Relaxed crystal structures

LiSn4Se8 (F-43m), relaxed in r2SCAN+rVV10:
{"group": "F-43m", "cell": {"a": 11.015}, "sites": [["Li", "4a", 0, 0, 0], ["Sn", "16e", 0.3783, 0.3783, 0.3783], ["Se", "16e", 0.1295, 0.1295, 0.1295], ["Se", "16e", 0.626, 0.626, 0.626]]}

LiSnS2 (R-3m), relaxed in r2SCAN+rVV10:
{"group": "R-3m", "cell": {"a": 3.768, "c": 18.677}, "sites": [["Li", "3a", 0, 0, 0], ["Sn", "3b", 0, 0, 0.5], ["S", "6c", 0, 0, 0.2527]]}

LiSn2As2 (R-3m), relaxed in r2SCAN+rVV10:
{"group": "R-3m", "cell": {"a": 3.986, "c": 25.368}, "sites": [["Li", "3a", 0, 0, 0], ["Sn", "6c", 0, 0, 0.2142], ["As", "6c", 0, 0, 0.3978]]}

Li2MgSn (F-43m), relaxed in r2SCAN+rVV10:
{"group": "F-43m", "cell": {"a": 6.751}, "sites": [["Sn", "4a", 0, 0, 0], ["Li", "4b", 0.5, 0.5, 0.5], ["Mg", "4c", 0.25, 0.25, 0.25], ["Li", "4d", 0.75, 0.75, 0.75]]}

LiMg4Sn2B6 (P-3m1), relaxed in r2SCAN+rVV10:
{"group": "P-3m1", "cell": {"a": 3.14, "c": 19.784}, "sites": [["Li", "1a", 0, 0, 0], ["Sn", "2d", "1/3", "2/3", 0.1165], ["Mg", "2c", 0, 0, 0.2431], ["Mg", "2c", 0, 0, 0.4131], ["B", "2d", "1/3", "2/3", 0.3244], ["B", "2d", "1/3", "2/3", 0.6757], ["B", "2d", "1/3", "2/3", 0.4998]]}

LiSn3Se4 (Pm-3m), relaxed in r2SCAN+rVV10:
{"group": "Pm-3m", "cell": {"a": 5.809}, "sites": [["Li", "1a", 0, 0, 0], ["Sn", "3c", 0, 0.5, 0.5], ["Se", "1b", 0.5, 0.5, 0.5], ["Se", "3d", 0.5, 0, 0]]}

LiSn2Se3 (P-3m1), relaxed in r2SCAN+rVV10:
{"group": "P-3m1", "cell": {"a": 4.033, "c": 10.053}, "sites": [["Li", "1a", 0, 0, 0], ["Se", "2d", "1/3", "2/3", 0.1532], ["Sn", "2d", "1/3", "2/3", 0.6816], ["Se", "1b", 0, 0, 0.5]]}

LiSn2Se3 (Immm), relaxed in r2SCAN+rVV10:
{"group": "Immm", "cell": {"a": 4.066, "b": 12.338, "c": 5.675}, "sites": [["Li", "2a", 0, 0, 0], ["Sn", "4g", 0, 0.3339, 0], ["Se", "2c", 0.5, 0.5, 0], ["Se", "4h", 0, 0.3368, 0.5]]}

LiSnSe2 (I41/amd), relaxed in r2SCAN+rVV10:
{"group": "I4_1/amd", "origin": 1, "cell": {"a": 5.574, "c": 11.302}, "sites": [["Li", "4a", 0, 0, 0], ["Sn", "4b", 0, 0, 0.5], ["Se", "8e", 0, 0, 0.2497]]}

LiSn2Se3 (C2/m), relaxed in r2SCAN+rVV10:
{"group": "C2/m", "cell": {"a": 6.997, "b": 12.192, "c": 7.056, "beta": 109.16}, "sites": [["Li", "4g", 0, 0.1692, 0], ["Sn", "2b", 0, 0.5, 0], ["Sn", "2c", 0, 0, 0.5], ["Sn", "4h", 0, 0.3312, 0.5], ["Se", "4i", 0.2473, 0, 0.2455], ["Se", "8j", 0.2463, 0.3337, 0.2335]]}

LiSn2Se3 (Cmcm), relaxed in r2SCAN+rVV10:
{"group": "Cmcm", "cell": {"a": 5.709, "b": 17.441, "c": 5.748}, "sites": [["Li", "4c", 0, 0.0822, 0.25], ["Sn", "4c", 0, 0.4229, 0.25], ["Sn", "4c", 0, 0.7595, 0.25], ["Se", "4c", 0, 0.2472, 0.25], ["Se", "4c", 0, 0.5824, 0.25], ["Se", "4c", 0, 0.9171, 0.25]]}

LiSn2Se3 (C2/c), relaxed in r2SCAN+rVV10:
{"group": "C2/c", "cell": {"a": 7.036, "b": 12.197, "c": 7.052, "beta": 109.62}, "sites": [["Li", "4e", 0, 0.0925, 0.25], ["Sn", "4e", 0, 0.4179, 0.25], ["Sn", "4e", 0, 0.7481, 0.25], ["Se", "4d", 0.25, 0.25, 0.5], ["Se", "8f", 0.2534, 0.5806, 0.4957]]}
